Relaxed structures from a DFT study of the etch step (*O)2SiF2 + CF4(g) → (*O)SiF3 + *OCF3 (CF4 breaking the Si-O back bond) on amorphous SiO2 with 4.1 F per nm²

They can include metastable forms, forms that only their symmetry keeps from distorting, and reference structures, such as a clean host or a free molecule. Many lattices were held, and may come from another functional. Learned potentials proposed many of the starting structures, and made any amorphous part.

A slab (1 C, 10 F, 6 H, 54 O and 29 Si atoms), relaxed in r2SCAN+rVV10 with the first 34 atoms held:
100
Lattice="12.0481 0 0 -0.1842 12.0409 0 0 0 25" pbc="T T F"
H 6.495 8.504 6
H 1.397 2.37 6.221
H 5.891 4.253 6.189
H 11.44 11.547 6.235
O 0.269 11.591 6.618
O 0.771 2.226 6.933
O 8.161 3.645 7.092
H 10.633 4.226 7.212
Si 6.606 3.958 7.436
Si 6.571 8.685 7.449
Si 0.771 0.764 7.654
O 7.192 10.182 7.744
H 2.94 4.14 7.884
Si 9.444 3.98 8.027
O 5.941 2.668 8.148
O 7.549 7.546 8.092
O 5.076 8.57 8.086
O 2.237 0.405 8.21
O 6.488 5.182 8.481
O 9.145 0.083 8.704
O 11.695 0.874 8.784
O 9.067 5.368 8.81
O 3.884 10.753 8.875
O 9.703 2.679 8.951
Si 7.654 6.183 8.968
Si 7.948 10.878 9.001
Si 3.326 0.06 9.347
Si 10.2 1.178 9.301
Si 4.285 9.267 9.312
O 8.806 9.659 9.647
O 2.968 8.441 9.835
O 6.863 11.426 10.101
O 5.329 9.28 10.562
O 2.308 11.819 10.685
Si 3.012 4.296 9.33
O 3.005 5.891 9.472
O 4.471 1.163 9.662
Si 5.359 2.516 9.661
O 4.383 3.75 9.991
O 1.805 3.589 10.15
O 7.305 6.458 10.519
Si 2.846 7.025 10.58
O 6.537 2.622 10.783
O 10.347 1.1 10.904
Si 9.18 9.479 11.223
O 1.401 6.801 11.288
O 10.662 10.019 11.491
O 11.737 3.284 11.556
O 4.124 7.037 11.592
Si 1.307 3.316 11.672
O 9.007 7.963 11.739
Si 7.103 11.497 11.71
O 9.047 3.187 11.752
Si 10.459 2.371 11.913
Si 4.969 8.399 11.923
Si 7.614 2.446 11.976
Si 7.662 7.082 11.957
Si 1.999 0.292 12.133
O 7.961 0.871 12.057
O 8.143 10.347 12.101
O 1.966 1.926 12.219
O 0.31 11.828 12.337
O 6.404 7.952 12.523
O 1.712 4.581 12.638
Si 1.175 6.119 12.749
O 5.844 11.367 12.727
Si 11.411 10.616 12.791
O 3.997 9.264 12.878
O 7.984 5.92 13.026
O 11.703 6.105 13.346
O 0.24 9.369 13.33
O 2.732 11.614 13.262
O 10.718 1.844 13.407
O 7.099 2.817 13.472
O 1.92 7.186 13.736
O 10.356 11.265 13.853
Si 3.35 10.283 13.963
Si 1.13 8.486 14.358
Si 5.888 11.395 14.371
Si 10.261 0.711 14.454
Si 8.536 5.664 14.507
F 9.196 4.23 14.566
O 8.736 1.052 14.848
Si 7.375 1.925 14.815
O 6.181 0.849 14.936
Si 11.293 6.497 14.886
O 9.694 6.708 14.929
O 2.268 9.499 14.888
F 7.113 10.532 14.852
O 4.536 10.756 14.941
O 0.048 7.823 15.379
F 7.36 5.739 15.532
F 11.138 0.845 15.752
F 11.689 5.306 15.833
F 9.58 9.58 16.013
F 7.305 2.879 16.052
F 7.901 8.421 16.744
C 9.023 9.033 17.086
F 9.863 8.152 17.616
F 8.76 9.98 17.973

A slab (1 C, 10 F, 6 H, 54 O and 29 Si atoms), relaxed in r2SCAN+rVV10 with the first 34 atoms held:
100
Lattice="12.0481 0 0 -0.1842 12.0409 0 0 0 25" pbc="T T F"
H 6.495 8.504 6
H 1.397 2.37 6.221
H 5.891 4.253 6.189
H 11.44 11.547 6.235
O 0.269 11.591 6.618
O 0.771 2.226 6.933
O 8.161 3.645 7.092
H 10.633 4.226 7.212
Si 6.606 3.958 7.436
Si 6.571 8.685 7.449
Si 0.771 0.764 7.654
O 7.192 10.182 7.744
H 2.94 4.14 7.884
Si 9.444 3.98 8.027
O 5.941 2.668 8.148
O 7.549 7.546 8.092
O 5.076 8.57 8.086
O 2.237 0.405 8.21
O 6.488 5.182 8.481
O 9.145 0.083 8.704
O 11.695 0.874 8.784
O 9.067 5.368 8.81
O 3.884 10.753 8.875
O 9.703 2.679 8.951
Si 7.654 6.183 8.968
Si 7.948 10.878 9.001
Si 3.326 0.06 9.347
Si 10.2 1.178 9.301
Si 4.285 9.267 9.312
O 8.806 9.659 9.647
O 2.968 8.441 9.835
O 6.863 11.426 10.101
O 5.329 9.28 10.562
O 2.308 11.819 10.685
Si 3.002 4.298 9.334
O 2.963 5.891 9.488
O 4.47 1.169 9.664
Si 5.36 2.523 9.671
O 4.382 3.76 9.982
O 1.804 3.578 10.159
O 7.292 6.471 10.508
Si 2.816 7.03 10.593
O 6.513 2.632 10.829
O 10.334 1.08 10.904
Si 9.209 9.465 11.218
O 1.365 6.808 11.311
O 11.713 3.276 11.537
O 10.706 9.956 11.513
O 4.109 7.036 11.589
Si 1.281 3.314 11.673
O 8.996 7.952 11.739
Si 7.12 11.479 11.705
O 9.038 3.175 11.753
Si 10.445 2.355 11.908
Si 7.633 7.103 11.944
Si 4.943 8.408 11.911
Si 7.605 2.447 12.017
Si 2.017 0.285 12.145
O 7.924 0.867 12.09
O 8.207 10.373 12.089
O 1.924 1.917 12.224
O 0.363 11.738 12.393
O 6.386 7.996 12.505
O 1.651 4.585 12.646
O 5.871 11.265 12.712
Si 1.158 6.136 12.787
O 3.952 9.277 12.835
Si 11.432 10.546 12.836
O 7.842 5.941 13.045
O 2.811 11.669 13.264
O 10.714 1.819 13.397
O 0.197 9.282 13.436
O 7.189 2.82 13.55
O 11.722 6.154 13.515
O 1.989 7.194 13.714
Si 3.392 10.311 13.947
O 10.371 11.227 13.873
F 5.697 5.15 14.341
Si 1.223 8.474 14.402
Si 5.954 11.305 14.352
Si 10.3 0.681 14.46
Si 7.126 5.782 14.478
F 7.19 10.464 14.832
O 6.217 0.774 14.866
O 8.785 1.013 14.891
Si 7.405 1.853 14.857
O 2.309 9.552 14.878
O 4.603 10.683 14.933
Si 11.507 6.471 15.11
F 6.93 7.178 15.163
F 8.034 4.882 15.368
O 9.943 6.811 15.462
O 0.332 7.766 15.553
F 11.218 0.841 15.724
F 11.942 5.199 15.919
F 7.265 2.675 16.176
F 9.302 8.696 16.424
C 9.604 7.415 16.636
F 8.558 6.817 17.191
F 10.609 7.361 17.53

A slab (1 C, 10 F, 6 H, 54 O and 29 Si atoms), relaxed in r2SCAN+rVV10 with the first 34 atoms held:
100
Lattice="12.0481 0 0 -0.1842 12.0409 0 0 0 25" pbc="T T F"
H 6.495 8.504 6
H 1.397 2.37 6.221
H 5.891 4.253 6.189
H 11.44 11.547 6.235
O 0.269 11.591 6.618
O 0.771 2.226 6.933
O 8.161 3.645 7.092
H 10.633 4.226 7.212
Si 6.606 3.958 7.436
Si 6.571 8.685 7.449
Si 0.771 0.764 7.654
O 7.192 10.182 7.744
H 2.94 4.14 7.884
Si 9.444 3.98 8.027
O 5.941 2.668 8.148
O 7.549 7.546 8.092
O 5.076 8.57 8.086
O 2.237 0.405 8.21
O 6.488 5.182 8.481
O 9.145 0.083 8.704
O 11.695 0.874 8.784
O 9.067 5.368 8.81
O 3.884 10.753 8.875
O 9.703 2.679 8.951
Si 7.654 6.183 8.968
Si 7.948 10.878 9.001
Si 3.326 0.06 9.347
Si 10.2 1.178 9.301
Si 4.285 9.267 9.312
O 8.806 9.659 9.647
O 2.968 8.441 9.835
O 6.863 11.426 10.101
O 5.329 9.28 10.562
O 2.308 11.819 10.685
Si 3.008 4.295 9.327
O 3 5.89 9.469
O 4.472 1.163 9.66
Si 5.358 2.518 9.664
O 4.378 3.748 9.99
O 1.795 3.58 10.132
O 7.307 6.453 10.52
Si 2.845 7.024 10.576
O 6.529 2.629 10.795
O 10.343 1.098 10.903
Si 9.18 9.478 11.222
O 1.398 6.804 11.283
O 11.725 3.29 11.545
O 10.663 10.011 11.491
O 4.125 7.036 11.585
Si 1.295 3.311 11.653
O 9.004 7.962 11.738
Si 7.101 11.497 11.711
O 9.042 3.185 11.767
Si 10.455 2.368 11.913
Si 4.969 8.397 11.921
Si 7.607 2.446 11.989
Si 7.662 7.079 11.959
Si 1.996 0.287 12.131
O 7.957 0.872 12.053
O 8.146 10.349 12.101
O 1.943 1.919 12.202
O 0.313 11.807 12.338
O 6.403 7.948 12.523
O 1.713 4.578 12.611
Si 1.179 6.116 12.741
O 5.848 11.368 12.736
Si 11.418 10.594 12.793
O 3.999 9.265 12.876
O 7.99 5.923 13.032
O 11.712 6.098 13.346
O 0.245 9.342 13.321
O 2.737 11.618 13.26
O 10.735 1.824 13.399
O 7.101 2.807 13.494
O 1.933 7.176 13.73
F 4.533 5.103 13.851
O 10.375 11.237 13.871
Si 3.354 10.285 13.961
F 3.854 3.06 14.076
Si 1.142 8.473 14.356
Si 5.896 11.389 14.381
Si 10.283 0.694 14.45
Si 8.546 5.669 14.512
F 9.196 4.231 14.571
C 4.086 4.2 14.715
O 8.753 1.02 14.827
Si 7.401 1.906 14.828
Si 11.307 6.487 14.889
O 9.71 6.704 14.936
O 2.272 9.495 14.881
F 7.114 10.513 14.855
O 4.537 10.756 14.943
O 6.199 0.839 14.956
F 2.964 4.634 15.271
O 0.066 7.809 15.383
F 7.372 5.757 15.54
F 11.156 0.844 15.748
F 4.992 3.999 15.655
F 11.704 5.291 15.831
F 7.391 2.839 16.084

A slab (1 C, 10 F, 6 H, 54 O and 29 Si atoms), relaxed in r2SCAN+rVV10 with the first 34 atoms held:
100
Lattice="12.0481 0 0 -0.1842 12.0409 0 0 0 25" pbc="T T F"
H 6.495 8.504 6
H 1.397 2.37 6.221
H 5.891 4.253 6.189
H 11.44 11.547 6.235
O 0.269 11.591 6.618
O 0.771 2.226 6.933
O 8.161 3.645 7.092
H 10.633 4.226 7.212
Si 6.606 3.958 7.436
Si 6.571 8.685 7.449
Si 0.771 0.764 7.654
O 7.192 10.182 7.744
H 2.94 4.14 7.884
Si 9.444 3.98 8.027
O 5.941 2.668 8.148
O 7.549 7.546 8.092
O 5.076 8.57 8.086
O 2.237 0.405 8.21
O 6.488 5.182 8.481
O 9.145 0.083 8.704
O 11.695 0.874 8.784
O 9.067 5.368 8.81
O 3.884 10.753 8.875
O 9.703 2.679 8.951
Si 7.654 6.183 8.968
Si 7.948 10.878 9.001
Si 3.326 0.06 9.347
Si 10.2 1.178 9.301
Si 4.285 9.267 9.312
O 8.806 9.659 9.647
O 2.968 8.441 9.835
O 6.863 11.426 10.101
O 5.329 9.28 10.562
O 2.308 11.819 10.685
Si 3.011 4.297 9.329
O 3.006 5.893 9.468
O 4.471 1.163 9.659
Si 5.359 2.517 9.661
O 4.381 3.749 9.99
O 1.802 3.59 10.146
O 7.307 6.458 10.519
Si 2.848 7.024 10.579
O 6.537 2.623 10.782
O 10.347 1.1 10.903
Si 9.183 9.482 11.222
O 1.403 6.798 11.287
O 10.662 10.028 11.491
O 11.736 3.284 11.555
O 4.128 7.034 11.589
Si 1.306 3.316 11.668
O 9.01 7.965 11.738
Si 7.103 11.495 11.709
O 9.046 3.185 11.758
Si 10.459 2.369 11.914
Si 4.969 8.398 11.921
Si 7.612 2.444 11.978
Si 7.664 7.086 11.957
Si 2.004 0.291 12.135
O 7.96 0.87 12.055
O 8.145 10.348 12.101
O 1.964 1.925 12.213
O 0.318 11.819 12.351
O 6.406 7.956 12.522
O 1.715 4.579 12.634
Si 1.179 6.118 12.749
O 5.846 11.361 12.727
Si 11.411 10.611 12.798
O 3.986 9.269 12.86
O 7.989 5.927 13.027
O 11.708 6.103 13.349
O 0.23 9.353 13.327
O 2.748 11.623 13.262
O 10.722 1.834 13.405
O 7.092 2.811 13.473
O 1.925 7.185 13.736
O 10.359 11.255 13.869
Si 3.355 10.282 13.957
Si 1.131 8.483 14.357
Si 5.899 11.383 14.37
Si 10.264 0.709 14.458
Si 8.54 5.671 14.508
F 9.185 4.231 14.574
O 8.738 1.054 14.845
Si 7.372 1.92 14.815
F 7.132 10.527 14.842
O 6.183 0.837 14.936
Si 11.301 6.493 14.89
O 9.702 6.706 14.937
O 2.262 9.507 14.877
O 4.55 10.73 14.938
F 4.74 7.495 15.254
O 0.055 7.819 15.384
F 7.36 5.758 15.531
F 11.137 0.848 15.757
F 11.698 5.3 15.834
F 7.297 2.873 16.054
C 5.072 7.706 16.528
F 6.253 8.3 16.578
F 4.16 8.484 17.091
F 5.118 6.55 17.165

A slab (1 C, 10 F, 6 H, 54 O and 29 Si atoms), relaxed in r2SCAN+rVV10 with the first 34 atoms held:
100
Lattice="12.0481 0 0 -0.1842 12.0409 0 0 0 25" pbc="T T F"
H 6.495 8.504 6
H 1.397 2.37 6.221
H 5.891 4.253 6.189
H 11.44 11.547 6.235
O 0.269 11.591 6.618
O 0.771 2.226 6.933
O 8.161 3.645 7.092
H 10.633 4.226 7.212
Si 6.606 3.958 7.436
Si 6.571 8.685 7.449
Si 0.771 0.764 7.654
O 7.192 10.182 7.744
H 2.94 4.14 7.884
Si 9.444 3.98 8.027
O 5.941 2.668 8.148
O 7.549 7.546 8.092
O 5.076 8.57 8.086
O 2.237 0.405 8.21
O 6.488 5.182 8.481
O 9.145 0.083 8.704
O 11.695 0.874 8.784
O 9.067 5.368 8.81
O 3.884 10.753 8.875
O 9.703 2.679 8.951
Si 7.654 6.183 8.968
Si 7.948 10.878 9.001
Si 3.326 0.06 9.347
Si 10.2 1.178 9.301
Si 4.285 9.267 9.312
O 8.806 9.659 9.647
O 2.968 8.441 9.835
O 6.863 11.426 10.101
O 5.329 9.28 10.562
O 2.308 11.819 10.685
Si 3.012 4.297 9.329
O 3.008 5.893 9.465
O 4.471 1.163 9.659
Si 5.359 2.516 9.661
O 4.382 3.748 9.99
O 1.802 3.591 10.147
O 7.309 6.457 10.52
Si 2.85 7.023 10.577
O 6.539 2.622 10.781
O 10.347 1.1 10.903
Si 9.184 9.482 11.222
O 1.405 6.796 11.286
O 10.663 10.027 11.494
O 11.736 3.285 11.554
O 4.13 7.033 11.587
Si 1.307 3.316 11.668
O 9.01 7.965 11.737
Si 7.103 11.495 11.709
O 9.046 3.186 11.76
Si 10.459 2.37 11.914
Si 4.97 8.398 11.921
Si 7.612 2.444 11.978
Si 7.665 7.085 11.957
Si 2.004 0.29 12.136
O 7.959 0.87 12.057
O 8.146 10.348 12.101
O 1.964 1.923 12.213
O 0.318 11.817 12.354
O 6.407 7.955 12.522
O 1.717 4.578 12.635
Si 1.183 6.117 12.749
O 5.846 11.358 12.727
Si 11.409 10.611 12.802
O 3.989 9.264 12.865
O 7.989 5.929 13.031
O 11.712 6.102 13.349
O 0.225 9.353 13.337
O 2.749 11.62 13.261
O 10.723 1.836 13.405
O 7.088 2.812 13.471
O 1.928 7.186 13.734
O 10.355 11.258 13.87
Si 3.356 10.28 13.959
Si 1.133 8.481 14.36
Si 5.899 11.381 14.37
Si 10.262 0.713 14.459
Si 8.534 5.682 14.516
F 9.162 4.236 14.594
O 8.739 1.063 14.849
Si 7.369 1.923 14.815
F 7.131 10.522 14.842
O 6.185 0.836 14.933
Si 11.304 6.489 14.891
O 9.707 6.708 14.937
O 2.265 9.504 14.879
O 4.55 10.732 14.94
F 4.858 7.556 15.343
O 0.062 7.811 15.39
F 7.357 5.794 15.54
F 11.138 0.85 15.757
F 11.696 5.292 15.833
F 7.283 2.877 16.052
C 5.087 7.743 16.643
F 6.242 8.369 16.797
F 4.111 8.478 17.154
F 5.124 6.572 17.253

A slab (1 C, 10 F, 6 H, 54 O and 29 Si atoms), relaxed in r2SCAN+rVV10 with the first 34 atoms held:
100
Lattice="12.0481 0 0 -0.1842 12.0409 0 0 0 25" pbc="T T F"
H 6.495 8.504 6
H 1.397 2.37 6.221
H 5.891 4.253 6.189
H 11.44 11.547 6.235
O 0.269 11.591 6.618
O 0.771 2.226 6.933
O 8.161 3.645 7.092
H 10.633 4.226 7.212
Si 6.606 3.958 7.436
Si 6.571 8.685 7.449
Si 0.771 0.764 7.654
O 7.192 10.182 7.744
H 2.94 4.14 7.884
Si 9.444 3.98 8.027
O 5.941 2.668 8.148
O 7.549 7.546 8.092
O 5.076 8.57 8.086
O 2.237 0.405 8.21
O 6.488 5.182 8.481
O 9.145 0.083 8.704
O 11.695 0.874 8.784
O 9.067 5.368 8.81
O 3.884 10.753 8.875
O 9.703 2.679 8.951
Si 7.654 6.183 8.968
Si 7.948 10.878 9.001
Si 3.326 0.06 9.347
Si 10.2 1.178 9.301
Si 4.285 9.267 9.312
O 8.806 9.659 9.647
O 2.968 8.441 9.835
O 6.863 11.426 10.101
O 5.329 9.28 10.562
O 2.308 11.819 10.685
Si 3.022 4.294 9.334
O 3.019 5.889 9.487
O 4.475 1.163 9.662
Si 5.372 2.513 9.677
O 4.394 3.749 9.991
O 1.816 3.582 10.155
O 7.275 6.478 10.507
Si 2.856 7.027 10.591
O 6.524 2.619 10.842
O 10.342 1.076 10.9
Si 9.178 9.423 11.225
O 1.41 6.796 11.299
O 11.725 3.271 11.535
O 10.686 9.886 11.5
O 4.134 7.056 11.606
O 9.056 3.175 11.741
Si 1.293 3.304 11.666
Si 7.117 11.474 11.708
O 8.958 7.91 11.775
Si 10.459 2.348 11.904
Si 4.93 8.453 11.927
Si 7.633 2.431 12.017
Si 7.56 7.108 11.961
Si 1.982 0.272 12.132
O 7.954 0.852 12.075
O 8.189 10.351 12.093
O 1.918 1.902 12.22
O 0.314 11.735 12.298
O 6.399 8.118 12.485
O 1.68 4.563 12.644
O 5.857 11.312 12.717
Si 1.177 6.11 12.757
O 3.918 9.304 12.842
Si 11.441 10.514 12.781
O 7.506 5.935 13.082
O 2.707 11.636 13.294
O 10.718 1.802 13.393
O 11.696 6.13 13.352
O 0.266 9.282 13.361
F 5.299 4.599 13.492
O 7.278 2.786 13.57
O 1.963 7.142 13.748
O 10.406 11.184 13.844
Si 3.333 10.3 13.977
Si 6.325 5.601 14.136
Si 10.339 0.632 14.436
Si 1.188 8.435 14.395
Si 5.913 11.339 14.36
F 5.445 6.827 14.578
O 9.707 7.1 14.769
F 7.117 10.45 14.835
O 6.243 0.794 14.914
O 8.819 0.903 14.876
Si 7.486 1.814 14.87
Si 11.25 6.56 14.858
O 2.288 9.486 14.919
O 4.544 10.744 14.934
F 6.96 5.023 15.436
O 0.156 7.739 15.448
F 7.79 7.807 15.54
F 11.277 0.799 15.686
C 9.11 7.843 15.723
F 9.503 9.119 15.669
F 11.302 5.309 15.799
F 7.483 2.669 16.176
F 9.379 7.382 16.954

A slab (1 C, 10 F, 6 H, 54 O and 29 Si atoms), relaxed in r2SCAN+rVV10 with the first 34 atoms held:
100
Lattice="12.0481 0 0 -0.1842 12.0409 0 0 0 25" pbc="T T F"
H 6.495 8.504 6
H 1.397 2.37 6.221
H 5.891 4.253 6.189
H 11.44 11.547 6.235
O 0.269 11.591 6.618
O 0.771 2.226 6.933
O 8.161 3.645 7.092
H 10.633 4.226 7.212
Si 6.606 3.958 7.436
Si 6.571 8.685 7.449
Si 0.771 0.764 7.654
O 7.192 10.182 7.744
H 2.94 4.14 7.884
Si 9.444 3.98 8.027
O 5.941 2.668 8.148
O 7.549 7.546 8.092
O 5.076 8.57 8.086
O 2.237 0.405 8.21
O 6.488 5.182 8.481
O 9.145 0.083 8.704
O 11.695 0.874 8.784
O 9.067 5.368 8.81
O 3.884 10.753 8.875
O 9.703 2.679 8.951
Si 7.654 6.183 8.968
Si 7.948 10.878 9.001
Si 3.326 0.06 9.347
Si 10.2 1.178 9.301
Si 4.285 9.267 9.312
O 8.806 9.659 9.647
O 2.968 8.441 9.835
O 6.863 11.426 10.101
O 5.329 9.28 10.562
O 2.308 11.819 10.685
Si 3.006 4.297 9.333
O 2.976 5.891 9.482
O 4.47 1.167 9.66
Si 5.361 2.52 9.668
O 4.384 3.756 9.985
O 1.804 3.578 10.151
O 7.307 6.451 10.52
Si 2.82 7.028 10.589
O 6.527 2.625 10.808
O 10.352 1.093 10.902
Si 9.202 9.471 11.22
O 1.371 6.804 11.302
O 11.724 3.29 11.548
O 10.694 9.972 11.514
O 4.109 7.038 11.59
Si 1.294 3.317 11.671
O 9.002 7.952 11.736
Si 7.118 11.488 11.707
O 9.046 3.183 11.759
Si 10.456 2.365 11.912
Si 7.634 7.119 11.941
Si 4.943 8.408 11.913
Si 7.615 2.44 11.998
Si 2.013 0.286 12.143
O 7.964 0.866 12.055
O 8.178 10.355 12.093
O 1.932 1.917 12.218
O 0.354 11.749 12.384
O 6.39 7.997 12.497
O 1.692 4.586 12.635
O 5.868 11.332 12.726
Si 1.173 6.13 12.777
O 3.97 9.284 12.848
Si 11.427 10.557 12.834
O 7.893 5.946 13.059
O 2.796 11.66 13.263
O 10.725 1.826 13.401
O 0.193 9.295 13.431
O 7.149 2.794 13.512
O 11.737 6.124 13.489
O 1.982 7.198 13.712
O 10.365 11.235 13.87
Si 3.385 10.311 13.955
F 5.964 5.546 14.096
C 7.253 5.892 14.241
Si 1.203 8.472 14.402
Si 5.939 11.349 14.37
Si 10.292 0.688 14.458
Si 7.403 1.883 14.845
F 7.17 10.489 14.829
O 6.214 0.804 14.931
O 8.774 1.025 14.867
F 7.27 7.085 14.878
O 2.302 9.541 14.879
O 4.588 10.714 14.938
F 7.84 5.007 15.028
Si 11.547 6.397 15.099
O 0.288 7.758 15.533
O 10.015 6.579 15.554
F 11.194 0.84 15.734
F 0.114 5.158 15.848
F 7.338 2.78 16.121
F 8.974 8.805 16.425
Si 9.398 7.356 16.831
F 8.174 6.586 17.418
F 10.486 7.454 17.957

A slab (1 C, 10 F, 6 H, 54 O and 29 Si atoms), relaxed in r2SCAN+rVV10 with the first 34 atoms held:
100
Lattice="12.0481 0 0 -0.1842 12.0409 0 0 0 25" pbc="T T F"
H 6.495 8.504 6
H 1.397 2.37 6.221
H 5.891 4.253 6.189
H 11.44 11.547 6.235
O 0.269 11.591 6.618
O 0.771 2.226 6.933
O 8.161 3.645 7.092
H 10.633 4.226 7.212
Si 6.606 3.958 7.436
Si 6.571 8.685 7.449
Si 0.771 0.764 7.654
O 7.192 10.182 7.744
H 2.94 4.14 7.884
Si 9.444 3.98 8.027
O 5.941 2.668 8.148
O 7.549 7.546 8.092
O 5.076 8.57 8.086
O 2.237 0.405 8.21
O 6.488 5.182 8.481
O 9.145 0.083 8.704
O 11.695 0.874 8.784
O 9.067 5.368 8.81
O 3.884 10.753 8.875
O 9.703 2.679 8.951
Si 7.654 6.183 8.968
Si 7.948 10.878 9.001
Si 3.326 0.06 9.347
Si 10.2 1.178 9.301
Si 4.285 9.267 9.312
O 8.806 9.659 9.647
O 2.968 8.441 9.835
O 6.863 11.426 10.101
O 5.329 9.28 10.562
O 2.308 11.819 10.685
Si 3.011 4.297 9.332
O 2.987 5.892 9.476
O 4.468 1.167 9.659
Si 5.36 2.518 9.665
O 4.387 3.756 9.986
O 1.812 3.576 10.154
O 7.287 6.431 10.521
Si 2.819 7.026 10.584
O 6.528 2.62 10.8
O 10.364 1.098 10.903
Si 9.207 9.463 11.219
O 1.364 6.784 11.283
O 11.724 3.307 11.539
O 4.104 7.042 11.591
O 10.697 9.946 11.556
O 9.047 3.193 11.73
Si 1.293 3.317 11.67
O 9.004 7.93 11.672
Si 7.125 11.489 11.708
Si 10.457 2.381 11.901
Si 7.639 7.114 11.931
Si 4.949 8.405 11.913
O 7.975 0.868 12.047
Si 7.624 2.441 11.98
Si 2.01 0.273 12.145
O 8.178 10.349 12.085
O 1.904 1.904 12.218
O 0.377 11.689 12.419
O 6.393 7.981 12.497
O 1.699 4.582 12.637
O 5.89 11.339 12.749
Si 1.185 6.131 12.773
O 3.996 9.291 12.857
Si 11.41 10.537 12.886
O 7.948 5.971 13.066
O 2.82 11.671 13.255
O 10.711 1.86 13.399
O 7.167 2.811 13.491
O 11.769 6.12 13.523
O 0.113 9.263 13.559
O 2.012 7.227 13.656
O 10.351 11.279 13.878
F 6.059 5.26 13.999
Si 3.396 10.32 13.952
C 7.276 5.782 14.212
F 8.877 8.863 14.312
Si 1.23 8.448 14.429
Si 5.921 11.405 14.39
Si 10.278 0.729 14.462
Si 7.39 1.921 14.837
O 6.172 0.873 14.915
O 8.754 1.054 14.872
F 7.078 6.924 14.902
O 2.311 9.548 14.868
F 7.149 10.597 14.941
O 4.58 10.743 14.95
F 7.976 4.972 14.995
Si 11.513 6.429 15.119
O 10.017 6.916 15.463
O 0.45 7.636 15.597
F 11.176 0.895 15.74
Si 9.369 8.367 15.715
F 11.8 5.111 15.917
F 7.316 2.821 16.113
F 10.408 9.415 16.246
F 8.223 8.308 16.769

A slab (1 C, 10 F, 6 H, 54 O and 29 Si atoms), relaxed in r2SCAN+rVV10 with the first 34 atoms held:
100
Lattice="12.0481 0 0 -0.1842 12.0409 0 0 0 25" pbc="T T F"
H 6.495 8.504 6
H 1.397 2.37 6.221
H 5.891 4.253 6.189
H 11.44 11.547 6.236
O 0.269 11.59 6.618
O 0.771 2.226 6.933
O 8.161 3.645 7.092
H 10.634 4.226 7.212
Si 6.606 3.958 7.436
Si 6.571 8.685 7.449
Si 0.771 0.764 7.654
O 7.192 10.182 7.744
H 2.94 4.14 7.884
Si 9.444 3.98 8.027
O 5.941 2.668 8.148
O 7.549 7.546 8.092
O 5.076 8.57 8.086
O 2.237 0.405 8.21
O 6.488 5.182 8.481
O 9.145 0.083 8.704
O 11.695 0.874 8.784
O 9.067 5.368 8.81
O 3.884 10.753 8.875
O 9.703 2.679 8.951
Si 7.654 6.183 8.968
Si 7.948 10.878 9
Si 3.326 0.06 9.346
Si 10.2 1.178 9.301
Si 4.285 9.267 9.312
O 8.806 9.659 9.647
O 2.968 8.441 9.835
O 6.863 11.426 10.101
O 5.329 9.28 10.562
O 2.308 11.819 10.685
Si 3.005 4.296 9.332
O 2.962 5.889 9.499
O 4.469 1.168 9.66
Si 5.358 2.521 9.663
O 4.384 3.759 9.986
O 1.805 3.555 10.133
O 7.268 6.487 10.496
Si 2.811 7.033 10.599
O 6.54 2.627 10.782
O 10.377 1.114 10.903
Si 9.189 9.474 11.227
O 1.366 6.803 11.328
O 10.678 9.977 11.538
O 11.742 3.326 11.563
O 4.101 7.049 11.602
O 9.059 3.198 11.746
Si 1.315 3.322 11.663
O 8.984 7.955 11.741
Si 7.12 11.508 11.707
Si 10.474 2.391 11.909
Si 7.621 7.107 11.927
Si 4.951 8.41 11.923
O 7.987 0.881 12.037
Si 7.627 2.455 11.971
Si 2.013 0.283 12.143
O 8.156 10.354 12.096
O 1.925 1.913 12.214
O 0.365 11.728 12.409
O 6.386 7.966 12.535
O 1.778 4.585 12.605
O 5.873 11.386 12.736
Si 1.231 6.115 12.81
O 7.881 5.812 12.89
O 4 9.302 12.862
Si 11.4 10.569 12.863
O 2.82 11.682 13.253
O 10.739 1.86 13.403
O 7.121 2.821 13.466
O 0.129 9.3 13.501
O 11.873 5.992 13.663
O 2.003 7.255 13.701
O 10.329 11.281 13.868
Si 3.401 10.337 13.955
C 7.917 5.792 14.226
Si 1.198 8.5 14.423
Si 5.941 11.41 14.38
Si 10.278 0.738 14.463
F 8.737 4.803 14.615
F 8.388 6.949 14.733
Si 7.388 1.956 14.824
F 6.718 5.575 14.761
F 7.181 10.561 14.843
O 6.212 0.863 14.947
O 8.765 1.109 14.867
O 2.298 9.585 14.866
O 4.596 10.755 14.945
Si -0.055 6.211 15.297
O 0.362 7.754 15.598
F 11.183 0.853 15.74
F 1.086 5.237 15.797
F 7.296 2.924 16.048
O 10.667 5.862 16.11
F 10.061 3.394 16.666
Si 10.007 4.873 17.183
F 8.527 5.302 17.434
F 10.786 4.943 18.538
